Relaxed surfaces of Ru3Ge (P63/mmc)

Miller indices refer to the conventional cell with roughly a = 5.4 Å, c = 4.3 Å. A slab's termination, or an adsorbate's site, needn't be the most stable one. Unless it was free, the lattice is the bulk crystal's, which may come from another functional.

A (10-10) slab (6 Ge and 18 Ru atoms, net moment 15.3 μB), relaxed in r2SCAN with the first 8 atoms held:
24
Lattice="4.3221 0 0 0 5.4386 0 0 0 27.0126" pbc="T T F"
Ru 3.242 0 11.92
Ge 3.242 2.719 11.936
Ru 1.081 1.374 12.713
Ru 1.081 4.065 12.713
Ru 3.242 1.374 14.299
Ru 3.242 4.065 14.299
Ru 1.081 0 15.093
Ge 1.081 2.719 15.076
Ge 3.242 0 7.285
Ru 3.242 2.719 7.355
Ru 1.081 1.325 8.013
Ru 1.081 4.113 8.013
Ru 3.242 1.339 9.598
Ru 3.242 4.1 9.598
Ru 1.081 2.719 10.333
Ge 1.081 0 10.431
Ge 3.242 0 16.582
Ru 3.242 2.719 16.679
Ru 1.081 1.339 17.415
Ru 1.081 4.1 17.415
Ru 3.242 1.325 18.999
Ru 3.242 4.113 18.999
Ge 1.081 0 19.728
Ru 1.081 2.719 19.658

A (0001) slab (6 Ge and 18 Ru atoms, net moment 12.9 μB), relaxed in r2SCAN with the first 8 atoms held:
24
Lattice="5.4386 0 0 -2.7193 4.71 0 0 0 25.2253" pbc="T T F"
Ru 1.374 0.793 11.532
Ru 4.065 0.793 11.532
Ge 0 3.14 11.532
Ru 2.719 3.124 11.532
Ru 0 1.586 13.693
Ge 2.719 1.57 13.693
Ru -1.346 3.917 13.693
Ru 1.346 3.917 13.693
Ge 0 3.14 7.135
Ru 1.348 0.778 7.293
Ru 4.09 0.778 7.293
Ru 2.719 3.153 7.293
Ru 0 1.6 9.375
Ge 2.719 1.57 9.393
Ru -1.334 3.91 9.375
Ru 1.334 3.91 9.375
Ge 0 3.14 15.832
Ru 1.385 0.8 15.85
Ru 4.053 0.8 15.85
Ru 2.719 3.11 15.85
Ru 0 1.557 17.933
Ru -1.371 3.932 17.933
Ru 1.371 3.932 17.933
Ge 2.719 1.57 18.09

A (11-20) slab (8 Ge and 24 Ru atoms, net moment 21.5 μB), relaxed in r2SCAN with the first 12 atoms held:
32
Lattice="4.3221 0 0 0 9.42 0 0 0 25.3255" pbc="T T F"
Ru 1.081 1.586 11.303
Ge 3.242 3.14 11.303
Ge 1.081 6.28 11.303
Ru 3.242 7.834 11.303
Ru 1.081 3.917 12.649
Ru 3.242 5.503 12.649
Ru 3.242 0.793 12.677
Ru 1.081 8.627 12.677
Ge 1.081 1.57 14.022
Ru 3.242 3.124 14.022
Ru 1.081 6.296 14.022
Ge 3.242 7.85 14.022
Ru 1.081 3.961 7.388
Ru 3.242 5.459 7.388
Ru 3.242 3.123 8.614
Ru 1.081 6.297 8.614
Ge 1.081 1.596 8.693
Ge 3.242 7.824 8.693
Ru 3.242 0.797 9.859
Ru 1.081 8.623 9.859
Ru 1.081 3.962 9.999
Ru 3.242 5.458 9.999
Ru 3.242 0.748 15.326
Ru 1.081 8.672 15.326
Ru 1.081 3.913 15.466
Ru 3.242 5.507 15.466
Ge 3.242 3.114 16.633
Ge 1.081 6.306 16.633
Ru 1.081 1.587 16.712
Ru 3.242 7.833 16.712
Ru 3.242 0.749 17.937
Ru 1.081 8.671 17.937

A (21-30) slab (12 Ge and 36 Ru atoms, net moment 32.8 μB), relaxed in r2SCAN with the first 24 atoms held:
48
Lattice="4.3221 0 0 0 14.3892 0 0 0 26.3189" pbc="T T F"
Ru 3.242 6.686 10.77
Ru 3.242 13.859 10.789
Ru 1.081 5.128 11.07
Ge 1.081 12.334 11.083
Ru 3.242 2.066 11.688
Ge 3.242 9.25 11.676
Ru 1.081 0.509 11.988
Ru 1.081 7.725 11.97
Ru 3.242 4.609 12.569
Ru 3.242 11.825 12.551
Ge 1.081 3.083 12.863
Ru 1.081 10.267 12.85
Ge 3.242 0 13.456
Ru 3.242 7.205 13.468
Ru 1.081 12.864 13.75
Ru 1.081 5.648 13.768
Ru 3.242 2.575 14.331
Ru 3.242 9.748 14.349
Ru 1.081 1.017 14.631
Ge 1.081 8.222 14.643
Ge 3.242 5.139 15.236
Ru 3.242 12.344 15.249
Ru 1.081 3.613 15.53
Ru 1.081 10.787 15.548
Ru 3.242 10.78 7.391
Ru 1.081 9.327 7.688
Ge 3.242 13.397 8.197
Ru 1.081 11.863 8.407
Ru 3.242 1.534 9.131
Ru 3.242 8.736 9.062
Ru 1.081 14.38 9.292
Ge 1.081 7.249 9.435
Ru 3.242 11.319 9.93
Ge 3.242 4.104 9.99
Ru 1.081 2.614 10.223
Ru 1.081 9.84 10.235
Ru 3.242 0.469 16.096
Ru 3.242 7.633 16.084
Ge 1.081 13.369 16.329
Ru 1.081 6.153 16.388
Ge 3.242 10.224 16.884
Ru 3.242 3.092 17.027
Ru 1.081 1.55 17.188
Ru 1.081 8.737 17.257
Ru 3.242 5.609 17.912
Ge 1.081 4.076 18.121
Ru 3.242 8.146 18.631
Ru 1.081 6.692 18.928
